Relaxed surfaces of Hf2Te3 (R3m)

Miller indices refer to the conventional cell with roughly a = 4.0 Å, c = 30.0 Å. A slab's termination, or an adsorbate's site, needn't be the most stable one. Unless it was free, the lattice is the bulk crystal's, which may come from another functional.

A (0001) slab (4 Hf and 6 Te atoms), relaxed in r2SCAN+rVV10 with the first 4 atoms held:
10
Lattice="4.1461 0 0 -2.0731 3.5906 0 0 0 31.2768" pbc="T T F"
Hf 2.073 1.197 12.366
Te 0 0 13.981
Te 0 2.394 17.296
Hf 0 0 18.913
Te 0 0 7.5
Hf 2.073 1.197 9.116
Te 0 2.394 10.742
Te 2.073 1.197 20.535
Hf 0 0 22.161
Te 0 2.394 23.776
